Relaxed structures from a DFT study of BH3 adsorbed on Mo(110) precovered with 23.2 B per nm²

They can include metastable forms and reference structures, such as a clean host or a free molecule. Learned potentials proposed many of the starting structures, and made any amorphous part.

A slab (B27H3Mo64), relaxed in rev-vdW-DF2 with the first 32 atoms held:
94
Lattice="10.9074 0 0 -3.6358 10.2836 0 0 0 25" pbc="T T F"
Mo 0 0 6
Mo 2.727 0 6
Mo 5.454 0 6
Mo 8.181 0 6
Mo -0.909 2.571 6
Mo 1.818 2.571 6
Mo 4.545 2.571 6
Mo 7.272 2.571 6
Mo -1.818 5.142 6
Mo 0.909 5.142 6
Mo 3.636 5.142 6
Mo 6.363 5.142 6
Mo -2.727 7.713 6
Mo 0 7.713 6
Mo 2.727 7.713 6
Mo 5.454 7.713 6
Mo 0.909 1.285 8.226
Mo 3.636 1.285 8.226
Mo 6.363 1.285 8.226
Mo 9.089 1.285 8.226
Mo 0 3.856 8.226
Mo 2.727 3.856 8.226
Mo 5.454 3.856 8.226
Mo 8.181 3.856 8.226
Mo -0.909 6.427 8.226
Mo 1.818 6.427 8.226
Mo 4.545 6.427 8.226
Mo 7.272 6.427 8.226
Mo -1.818 8.998 8.226
Mo 0.909 8.998 8.226
Mo 3.636 8.998 8.226
Mo 6.363 8.998 8.226
Mo 4.557 2.594 10.311
Mo 6.345 5.123 10.311
Mo -2.71 7.73 10.324
Mo -0.92 10.262 10.324
Mo 10.891 0.012 10.536
Mo 1.757 2.6 10.474
Mo 7.293 2.556 10.525
Mo -1.77 5.092 10.467
Mo 0.892 5.116 10.531
Mo 3.583 5.179 10.48
Mo 0.043 7.682 10.485
Mo 2.746 7.737 10.531
Mo 5.406 7.76 10.474
Mo 1.881 10.255 10.467
Mo 8.195 0.011 10.6
Mo 9.993 2.554 10.6
Mo 3.651 1.303 12.27
Mo 7.26 6.407 12.27
Mo 5.324 3.948 12.493
Mo -1.695 8.911 12.538
Mo 1.818 6.428 12.683
Mo 1.022 1.186 12.844
Mo 6.274 1.38 12.81
Mo 2.785 3.723 12.83
Mo 8.062 3.909 12.811
Mo -1.058 6.433 12.825
Mo 4.689 6.417 12.83
Mo 6.494 8.925 12.843
Mo 0.853 9.136 12.825
Mo -0.006 3.851 12.874
Mo 3.638 9.006 12.874
Mo 9.104 1.275 12.98
B 2.761 0.133 14.024
B 8.066 7.636 14.023
B 4.582 2.462 14.07
B 6.478 5.143 14.07
B 6.305 3.254 14.335
B 3.121 5.506 14.27
B 0.508 7.353 14.254
B 4.401 0.718 14.385
B 2.908 1.871 14.388
B 8.061 5.895 14.385
B 6.476 6.918 14.388
B 10.499 0.288 14.547
B 7.669 2.29 14.533
B 1.42 2.846 14.506
B 1.621 4.684 14.533
B -1.426 4.847 14.508
B 0.239 5.66 14.524
B 3.395 7.194 14.532
B 5.062 7.996 14.505
B 2.014 8.171 14.524
B -2.608 9.557 14.515
B 2.226 10.012 14.508
B 7.467 0.466 14.573
B -0.194 2.126 14.557
B 9.321 3.089 14.573
B 5.203 9.757 14.558
H -2.259 9.312 15.746
B -3.363 10.087 16.108
H 0.847 0.673 16.708
H 6.92 9.252 16.705

A slab (B27H3Mo64), relaxed in rev-vdW-DF2 with the first 32 atoms held:
94
Lattice="10.9074 0 0 -3.6358 10.2836 0 0 0 25" pbc="T T F"
Mo 0 0 6
Mo 2.727 0 6
Mo 5.454 0 6
Mo 8.181 0 6
Mo -0.909 2.571 6
Mo 1.818 2.571 6
Mo 4.545 2.571 6
Mo 7.272 2.571 6
Mo -1.818 5.142 6
Mo 0.909 5.142 6
Mo 3.636 5.142 6
Mo 6.363 5.142 6
Mo -2.727 7.713 6
Mo 0 7.713 6
Mo 2.727 7.713 6
Mo 5.454 7.713 6
Mo 0.909 1.285 8.226
Mo 3.636 1.285 8.226
Mo 6.363 1.285 8.226
Mo 9.089 1.285 8.226
Mo 0 3.856 8.226
Mo 2.727 3.856 8.226
Mo 5.454 3.856 8.226
Mo 8.181 3.856 8.226
Mo -0.909 6.427 8.226
Mo 1.818 6.427 8.226
Mo 4.545 6.427 8.226
Mo 7.272 6.427 8.226
Mo -1.818 8.998 8.226
Mo 0.909 8.998 8.226
Mo 3.636 8.998 8.226
Mo 6.363 8.998 8.226
Mo 4.557 2.591 10.316
Mo 6.347 5.125 10.318
Mo -2.709 7.731 10.316
Mo -0.92 10.264 10.319
Mo 10.885 0.015 10.528
Mo 1.748 2.598 10.469
Mo 7.286 2.559 10.525
Mo -1.769 5.093 10.468
Mo 0.89 5.127 10.543
Mo 3.578 5.177 10.476
Mo 0.06 7.669 10.485
Mo 5.403 7.766 10.468
Mo 1.883 10.249 10.467
Mo 8.182 0.01 10.602
Mo 9.985 2.56 10.596
Mo 2.74 7.728 10.557
Mo 3.633 1.287 12.282
Mo 7.278 6.438 12.277
Mo 5.307 3.959 12.496
Mo -1.694 8.911 12.492
Mo 1.008 1.188 12.832
Mo 6.259 1.372 12.803
Mo 2.767 3.692 12.783
Mo 8.049 3.92 12.816
Mo 1.878 6.346 12.828
Mo -1.042 6.445 12.816
Mo 4.7 6.456 12.776
Mo 6.496 8.948 12.809
Mo 0.854 9.119 12.786
Mo -0.029 3.831 12.887
Mo 9.073 1.275 12.96
Mo 3.635 9.003 12.963
B 2.704 0.116 14.065
B 4.564 2.459 14.067
B 6.473 5.168 14.05
B 8.07 7.697 14.067
B 6.286 3.25 14.325
B 0.505 7.358 14.28
B -2.668 9.595 14.334
B 4.37 0.708 14.413
B 2.89 1.862 14.401
B 8.062 5.92 14.397
B 6.481 6.937 14.388
B 10.505 0.278 14.538
B 7.655 2.288 14.537
B 1.411 2.847 14.523
B 1.558 4.64 14.473
B -1.44 4.855 14.519
B 3.224 5.456 14.469
B 0.214 5.654 14.52
B 5.077 7.994 14.528
B 1.976 8.187 14.493
B 2.196 10.031 14.508
B 7.467 0.482 14.582
B -0.212 2.096 14.575
B 9.305 3.079 14.572
B 3.404 7.212 14.596
B 5.231 9.773 14.583
H 3.849 4.933 15.468
B 3.59 6.188 16.076
H 4.69 6.244 16.56
H 2.638 6.088 16.803

A slab (B27H3Mo64), relaxed in rev-vdW-DF2 with the first 32 atoms held:
94
Lattice="10.9074 0 0 -3.6358 10.2836 0 0 0 25" pbc="T T F"
Mo 0 0 6
Mo 2.727 0 6
Mo 5.454 0 6
Mo 8.181 0 6
Mo -0.909 2.571 6
Mo 1.818 2.571 6
Mo 4.545 2.571 6
Mo 7.272 2.571 6
Mo -1.818 5.142 6
Mo 0.909 5.142 6
Mo 3.636 5.142 6
Mo 6.363 5.142 6
Mo -2.727 7.713 6
Mo 0 7.713 6
Mo 2.727 7.713 6
Mo 5.454 7.713 6
Mo 0.909 1.285 8.226
Mo 3.636 1.285 8.226
Mo 6.363 1.285 8.226
Mo 9.089 1.285 8.226
Mo 0 3.856 8.226
Mo 2.727 3.856 8.226
Mo 5.454 3.856 8.226
Mo 8.181 3.856 8.226
Mo -0.909 6.427 8.226
Mo 1.818 6.427 8.226
Mo 4.545 6.427 8.226
Mo 7.272 6.427 8.226
Mo -1.818 8.998 8.226
Mo 0.909 8.998 8.226
Mo 3.636 8.998 8.226
Mo 6.363 8.998 8.226
Mo 4.557 2.594 10.321
Mo 6.34 5.129 10.325
Mo -2.707 7.726 10.323
Mo -0.916 10.264 10.325
Mo 10.893 0.007 10.524
Mo 1.751 2.595 10.468
Mo 7.285 2.56 10.524
Mo -1.775 5.094 10.468
Mo 0.886 5.116 10.528
Mo 3.581 5.171 10.473
Mo 0.049 7.677 10.469
Mo 2.744 7.735 10.549
Mo 5.399 7.764 10.478
Mo 1.885 10.251 10.468
Mo 8.189 0.01 10.608
Mo 9.987 2.554 10.599
Mo 3.639 1.291 12.289
Mo 7.26 6.433 12.291
Mo 5.302 3.972 12.517
Mo -1.674 8.901 12.505
Mo 1.793 6.335 12.693
Mo 1.021 1.187 12.824
Mo 6.272 1.383 12.793
Mo 2.766 3.696 12.799
Mo 8.048 3.916 12.812
Mo -1.061 6.421 12.819
Mo 4.673 6.461 12.824
Mo 6.516 8.96 12.786
Mo 0.881 9.124 12.783
Mo -0.029 3.819 12.889
Mo 9.078 1.272 12.966
Mo 3.649 9 13.005
B 2.712 0.117 14.07
B 4.576 2.458 14.078
B 6.48 5.158 14.074
B 8.079 7.694 14.07
B 6.293 3.249 14.336
B 3.154 5.487 14.316
B 0.523 7.338 14.259
B -2.653 9.599 14.338
B 4.378 0.712 14.424
B 2.898 1.862 14.41
B 8.067 5.914 14.401
B 6.499 6.929 14.417
B 1.999 8.152 14.442
B 10.524 0.284 14.541
B 7.664 2.288 14.549
B 1.425 2.839 14.522
B 1.621 4.661 14.528
B -1.438 4.846 14.509
B 0.245 5.638 14.491
B 5.143 8.017 14.515
B 2.205 10.052 14.501
B 7.476 0.49 14.587
B -0.197 2.098 14.57
B 9.313 3.079 14.573
B 5.258 9.782 14.582
B 3.436 7.199 14.712
H 3.902 7.221 15.938
B 3.351 5.878 16.012
H 4.382 5.34 16.341
H 2.452 5.989 16.796

A slab (B27H3Mo64), relaxed in rev-vdW-DF2 with the first 32 atoms held:
94
Lattice="10.9074 0 0 -3.6358 10.2836 0 0 0 25" pbc="T T F"
Mo 0 0 6
Mo 2.727 0 6
Mo 5.454 0 6
Mo 8.181 0 6
Mo -0.909 2.571 6
Mo 1.818 2.571 6
Mo 4.545 2.571 6
Mo 7.272 2.571 6
Mo -1.818 5.142 6
Mo 0.909 5.142 6
Mo 3.636 5.142 6
Mo 6.363 5.142 6
Mo -2.727 7.713 6
Mo 0 7.713 6
Mo 2.727 7.713 6
Mo 5.454 7.713 6
Mo 0.909 1.285 8.226
Mo 3.636 1.285 8.226
Mo 6.363 1.285 8.226
Mo 9.089 1.285 8.226
Mo 0 3.856 8.226
Mo 2.727 3.856 8.226
Mo 5.454 3.856 8.226
Mo 8.181 3.856 8.226
Mo -0.909 6.427 8.226
Mo 1.818 6.427 8.226
Mo 4.545 6.427 8.226
Mo 7.272 6.427 8.226
Mo -1.818 8.998 8.226
Mo 0.909 8.998 8.226
Mo 3.636 8.998 8.226
Mo 6.363 8.998 8.226
Mo 4.552 2.596 10.315
Mo 6.346 5.127 10.319
Mo -2.711 7.726 10.323
Mo -0.924 10.263 10.317
Mo 10.893 0.014 10.531
Mo 1.751 2.607 10.487
Mo 7.29 2.555 10.515
Mo -1.763 5.092 10.465
Mo 0.889 5.114 10.543
Mo 3.583 5.18 10.482
Mo 0.046 7.682 10.472
Mo 2.743 7.743 10.532
Mo 5.402 7.762 10.463
Mo 1.882 10.257 10.473
Mo 8.193 0.016 10.603
Mo 9.994 2.558 10.61
Mo 3.635 1.294 12.274
Mo 7.266 6.421 12.285
Mo 5.317 3.946 12.492
Mo -1.678 8.901 12.509
Mo 1.821 6.453 12.669
Mo 1.012 1.174 12.83
Mo 6.276 1.394 12.82
Mo 8.056 3.911 12.768
Mo -1.056 6.422 12.805
Mo 4.683 6.41 12.826
Mo 6.483 8.925 12.793
Mo 0.862 9.145 12.815
Mo 2.78 3.728 12.856
Mo 3.658 9.02 12.907
Mo 9.104 1.297 12.985
Mo 0.024 3.846 13.015
B 2.73 0.106 14.053
B 4.57 2.459 14.059
B 6.479 5.142 14.07
B 8.058 7.693 14.071
B 6.312 3.275 14.333
B 3.131 5.527 14.275
B 0.506 7.371 14.271
B -2.679 9.571 14.329
B 4.392 0.713 14.388
B 2.912 1.845 14.359
B 8.052 5.923 14.423
B 6.473 6.929 14.403
B 10.506 0.244 14.537
B 7.67 2.304 14.544
B 9.279 3.093 14.544
B 1.624 4.778 14.492
B -1.477 4.858 14.504
B 0.23 5.703 14.516
B 3.392 7.213 14.519
B 5.079 7.997 14.508
B 2.014 8.187 14.523
B 2.228 10.028 14.508
B 7.476 0.474 14.576
B -0.211 2.056 14.619
B 5.23 9.762 14.569
B 1.439 2.812 14.718
H 1.545 3.222 15.953
B 0.504 2.309 16.245
H 1.031 1.371 16.776
H -0.107 3.108 16.903
